Relaxed point defects in Ba2SiSnAs4 (C2/c)

Each is one defect in a periodic cell, named by the atoms that it adds and removes. Nearby atoms may have rearranged, and its site needn't be the most stable one. Unless it was free, the lattice is the bulk crystal's, which may come from another functional.

Ba in place of one Sn atom (As32Ba17Si8Sn7, charge -1, atomic moments summing to 0.5 μB), loosely relaxed in r2SCAN:
64
Lattice="0 -11.1878 0 -11.3277 0 0.0027 2.5138 0 -15.0124" pbc="T T T"
As -1.238 -0.666 -14.182
As -7.011 -6.022 -14.143
As -3.504 -3.629 -14.108
As -8.937 -9.395 -13.924
Ba -3.384 -9.445 -13.452
Ba 2.076 -3.824 -13.382
Ba -1.135 -6.117 -13.28
Ba -6.614 -0.674 -13.303
Si -7.903 -7.622 -12.657
Si -2.348 -2.12 -12.681
Sn 0.418 -10.602 -12.578
Sn -5.243 -4.861 -12.588
As -5.928 -8.484 -11.651
As -0.661 -3.247 -11.461
As -3.893 -6.767 -11.36
As 1.734 -1.327 -11.385
As -3.754 -0.805 -11.318
As -1.098 -8.93 -11.172
As -6.727 -3.287 -11.096
As -9.305 -6.574 -11.017
Ba -8.241 -9.956 -10.258
Sn -2.295 -4.87 -10.085
Si -5.126 -2.053 -9.831
Si 0.388 -7.848 -9.677
Ba -3.971 -9.401 -9.169
Ba -9.669 -3.817 -9.188
Ba -0.919 -0.696 -9.185
Ba -6.181 -5.913 -9.109
As -3.76 -3.453 -8.458
As -6.29 -0.583 -8.488
As -0.737 -6.189 -8.449
As 1.03 -9.406 -8.064
As -4.839 -7.636 -6.59
As 0.771 -2.104 -6.556
As -2.666 -10.71 -6.517
As -8.115 -4.886 -6.538
Ba -8.116 -10.677 -5.903
Ba -4.96 -1.901 -5.921
Ba 0.848 -7.288 -5.778
Ba -2.329 -4.974 -5.81
Si -3.661 -9.095 -5.116
Sn -6.494 -6.326 -5.056
Si -9.351 -3.494 -5.057
Sn -0.878 -0.733 -5.053
As -2.03 -7.88 -3.917
As 0.54 -10.131 -3.784
As -5.075 -4.552 -3.778
As -7.751 -2.273 -3.85
As -5.043 -10.397 -3.738
As -8.004 -7.866 -3.588
As -10.691 -4.798 -3.623
As -2.365 -2.259 -3.533
Sn -3.572 -6.287 -2.511
Sn -9.303 -0.665 -2.469
Si -6.388 -9.053 -2.365
Si -0.748 -3.439 -2.299
Ba -2.044 -10.616 -1.669
Ba -7.672 -5.065 -1.688
Ba -5.301 -1.811 -1.722
Ba -10.87 -7.533 -1.602
As -7.612 -10.522 -0.954
As -5.217 -7.544 -0.927
As -1.859 -5.071 -0.948
As -10.972 -1.885 -0.851

Si in place of one As atom (As31Ba16Si9Sn8, charge -1), relaxed in r2SCAN:
64
Lattice="0 -11.1878 0 -11.3277 0 0.0027 2.5138 0 -15.0124" pbc="T T T"
As 2.1 -9.233 -14.106
As -6.935 -6.217 -14.056
As -3.545 -3.662 -14.102
As -1.268 -0.612 -14.055
Ba -3.572 -9.348 -13.36
Ba -1.083 -6.148 -13.352
Ba 2.097 -3.757 -13.366
Ba -6.773 -0.542 -13.345
Si -2.417 -2.151 -12.653
Si -8.088 -7.737 -12.642
Sn 0.444 -10.512 -12.531
Sn -5.22 -4.929 -12.534
As -6.489 -8.93 -11.404
As -0.808 -3.34 -11.415
As -3.703 -6.658 -11.256
As 1.87 -6.405 -11.27
As -3.794 -0.812 -11.292
As -9.374 -1.059 -11.246
As -1.116 -8.91 -11.139
As -6.774 -3.322 -11.149
Sn -7.982 -10.477 -9.917
Si 0.492 -7.723 -9.889
Sn -2.306 -4.892 -9.943
Si -5.174 -2.125 -9.908
Ba -4.013 -9.382 -9.165
Ba -6.413 -6.146 -9.153
Ba -9.64 -3.774 -9.169
Ba -0.803 -0.576 -9.2
As -9.724 -9.224 -8.412
As -0.624 -6.221 -8.432
As -3.977 -3.557 -8.435
As -6.306 -0.667 -8.437
As -2.492 -10.545 -6.565
Si -5.003 -7.772 -6.618
As -8.142 -4.92 -6.554
As 0.946 -1.924 -6.617
Ba -2.543 -5.205 -5.864
Ba -7.88 -10.477 -5.775
Ba 0.89 -7.381 -5.813
Ba -4.781 -1.812 -5.807
Si -3.704 -9.056 -5.146
Sn -6.482 -6.354 -5.089
Si -9.297 -3.432 -5.135
Sn -0.797 -0.706 -5.101
As -2.047 -7.892 -3.884
As -7.683 -2.251 -3.886
As 0.581 -10.109 -3.778
As -10.685 -4.77 -3.773
As -4.982 -10.403 -3.656
As -5.131 -4.538 -3.738
As -2.311 -2.276 -3.656
As -8.02 -7.807 -3.503
Sn -3.595 -6.273 -2.481
Sn -9.247 -0.662 -2.495
Si -0.718 -3.442 -2.393
Si -6.388 -9.043 -2.339
Ba -2.039 -10.65 -1.701
Ba -10.932 -7.409 -1.662
Ba -7.725 -5.022 -1.689
Ba -5.233 -1.858 -1.647
As -1.88 -4.954 -0.974
As -7.532 -10.594 -0.942
As -5.249 -7.534 -0.884
As -10.915 -1.947 -0.923

Sn in place of one As atom (As31Ba16Si8Sn9, charge -1), loosely relaxed in r2SCAN:
64
Lattice="0 -11.1878 0 -11.3277 0 0.0027 2.5138 0 -15.0124" pbc="T T T"
As 2.094 -9.237 -14.109
As -3.523 -3.679 -14.111
As -6.942 -6.207 -14.047
As -1.256 -0.627 -14.043
Ba -3.561 -9.353 -13.388
Ba 2.083 -3.751 -13.365
Ba -6.778 -0.541 -13.352
Ba -1.09 -6.152 -13.348
Si -2.406 -2.173 -12.651
Si -8.097 -7.74 -12.649
Sn 0.447 -10.513 -12.523
Sn -5.207 -4.923 -12.543
As -6.494 -8.938 -11.427
As -0.821 -3.357 -11.386
As -3.712 -6.671 -11.273
As 1.848 -6.408 -11.289
As -3.79 -0.839 -11.309
As -6.78 -3.306 -11.186
As -9.373 -1.06 -11.243
As -1.119 -8.914 -11.144
Sn -7.979 -10.475 -9.923
Si 0.485 -7.724 -9.889
Sn -2.336 -4.914 -9.924
Si -5.176 -2.141 -9.914
Ba -4.002 -9.456 -9.276
Ba -6.486 -6.142 -9.266
Ba -9.644 -3.773 -9.179
Ba -0.781 -0.56 -9.193
As -6.307 -0.673 -8.451
As -9.72 -9.22 -8.418
As -0.612 -6.213 -8.433
As -4.05 -3.615 -8.43
Sn -4.938 -7.707 -6.699
As -2.47 -10.556 -6.567
As -8.172 -4.908 -6.561
As 0.854 -2.001 -6.616
Ba -7.888 -10.489 -5.781
Ba 0.893 -7.391 -5.813
Ba -2.406 -5.065 -5.799
Ba -4.79 -1.799 -5.816
Si -3.596 -9.127 -5.066
Si -9.317 -3.438 -5.141
Sn -0.805 -0.713 -5.094
Sn -6.543 -6.264 -5.042
As -7.696 -2.251 -3.906
As 0.582 -10.116 -3.785
As -1.997 -7.885 -3.837
As -10.679 -4.768 -3.747
As -5.136 -4.486 -3.709
As -4.969 -10.416 -3.628
As -2.316 -2.255 -3.614
As -8.029 -7.798 -3.486
Sn -3.596 -6.258 -2.497
Sn -9.243 -0.661 -2.498
Si -0.724 -3.447 -2.368
Si -6.387 -9.037 -2.337
Ba -2.035 -10.64 -1.682
Ba -7.731 -5.012 -1.665
Ba -10.911 -7.419 -1.64
Ba -5.239 -1.843 -1.634
As -1.881 -4.967 -0.96
As -7.542 -10.585 -0.941
As -5.247 -7.522 -0.896
As -10.897 -1.952 -0.919

Sn in place of one Si atom (As32Ba16Si7Sn9, charge -2), relaxed in r2SCAN:
64
Lattice="0 -11.1878 0 -11.3277 0 0.0027 2.5138 0 -15.0124" pbc="T T T"
As -6.928 -6.222 -14.104
As -1.336 -0.524 -14.107
As 2.15 -9.221 -14.046
As -3.419 -3.718 -14.036
Ba -3.607 -9.302 -13.389
Ba 2.14 -3.788 -13.355
Ba -1.062 -6.1 -13.131
Ba -6.852 -0.484 -13.133
Sn 0.425 -10.542 -12.561
Si -8.002 -7.721 -12.617
Sn -5.191 -4.974 -12.569
Si -2.343 -2.115 -12.649
As -6.314 -8.736 -11.36
As -0.62 -3.113 -11.404
As 1.737 -1.207 -11.276
As -3.767 -0.812 -11.278
As -3.875 -6.8 -11.245
As -9.406 -6.416 -11.231
As -1.093 -8.931 -11.124
As -6.726 -3.353 -11.143
Sn -2.341 -4.84 -10.154
Sn -8.03 -10.465 -10.114
Si 0.505 -7.732 -9.861
Si -5.145 -2.134 -9.883
Ba -4.031 -9.407 -9.221
Ba -6.387 -6.103 -9.19
Ba -9.677 -3.782 -9.219
Ba -0.773 -0.539 -9.212
As -0.702 -6.195 -8.504
As -6.376 -0.656 -8.489
As -9.645 -9.219 -8.411
As -3.929 -3.582 -8.429
As -2.42 -10.463 -6.577
As -8.25 -5.016 -6.594
As 0.909 -1.958 -6.609
As -4.917 -7.723 -6.544
Ba -7.987 -10.568 -5.868
Ba 0.699 -7.475 -5.922
Ba -2.446 -5.097 -5.886
Ba -4.801 -1.798 -5.927
Si -3.633 -9.097 -5.082
Sn -6.564 -6.307 -5.068
Si -9.309 -3.471 -5.147
Sn -0.789 -0.695 -5.081
As -7.675 -2.27 -3.938
As -2.095 -7.865 -3.807
As 0.618 -4.806 -3.796
As -5.141 -4.527 -3.821
As -4.871 -10.525 -3.71
As 0.612 -10.13 -3.731
As -2.31 -2.266 -3.653
As -8.186 -7.745 -3.636
Sn -3.643 -6.211 -2.45
Sn -9.238 -0.734 -2.482
Si -0.725 -3.467 -2.403
Sn -6.425 -9.057 -2.249
Ba -7.834 -4.892 -1.661
Ba -1.916 -10.743 -1.605
Ba -11.008 -7.377 -1.637
Ba -5.135 -1.987 -1.634
As -1.951 -4.892 -0.962
As -10.836 -2.061 -0.925
As -7.532 -10.927 -0.791
As -5.348 -7.202 -0.749

Sn in place of one Si atom (As32Ba16Si7Sn9, charge -3, atomic moments summing to 0.5 μB), relaxed in r2SCAN:
64
Lattice="0 -11.1878 0 -11.3277 0 0.0027 2.5138 0 -15.0124" pbc="T T T"
As -6.918 -6.221 -14.111
As -1.319 -0.522 -14.117
As 2.15 -9.239 -14.047
As -3.421 -3.724 -14.034
Ba -3.596 -9.297 -13.397
Ba 2.151 -3.778 -13.36
Ba -1.071 -6.094 -13.144
Ba -6.858 -0.481 -13.138
Si -2.334 -2.114 -12.658
Sn 0.426 -10.549 -12.557
Si -8 -7.724 -12.628
Sn -5.19 -4.983 -12.566
As -6.305 -8.728 -11.363
As -0.607 -3.106 -11.405
As 1.736 -1.213 -11.267
As -3.765 -0.81 -11.292
As -3.878 -6.808 -11.237
As -9.408 -6.413 -11.248
As -1.092 -8.933 -11.125
As -6.724 -3.359 -11.14
Sn -2.334 -4.839 -10.164
Sn -8.023 -10.464 -10.117
Si 0.507 -7.726 -9.871
Si -5.142 -2.129 -9.892
Ba -4.033 -9.417 -9.198
Ba -6.383 -6.103 -9.156
Ba -9.67 -3.786 -9.183
Ba -0.767 -0.539 -9.181
As -0.695 -6.191 -8.51
As -6.371 -0.661 -8.49
As -9.638 -9.205 -8.423
As -3.916 -3.566 -8.443
As -2.395 -10.455 -6.568
As -8.221 -5.017 -6.572
As 0.889 -1.942 -6.609
As -4.962 -7.732 -6.544
Ba -7.99 -10.563 -5.867
Ba 0.704 -7.473 -5.909
Ba -2.471 -5.111 -5.895
Ba -4.775 -1.792 -5.908
Si -9.318 -3.46 -5.162
Si -3.643 -9.09 -5.101
Sn -6.565 -6.313 -4.964
Sn -0.789 -0.697 -4.997
As -7.681 -2.259 -3.946
As -2.112 -7.854 -3.815
As 0.605 -4.801 -3.811
As -5.06 -4.446 -3.83
As -4.875 -10.513 -3.711
As -10.628 -10.048 -3.715
As -2.397 -2.368 -3.674
As -8.283 -7.847 -3.631
Sn -9.228 -0.705 -2.48
Sn -3.64 -6.175 -2.448
Si -0.761 -3.48 -2.414
Sn -6.455 -9.061 -2.251
Ba -1.889 -10.786 -1.684
Ba -7.823 -4.922 -1.731
Ba -11.021 -7.377 -1.63
Ba -5.146 -1.978 -1.627
As -10.847 -2.064 -0.958
As -1.938 -4.908 -0.932
As -7.528 -10.932 -0.766
As -5.364 -7.193 -0.775
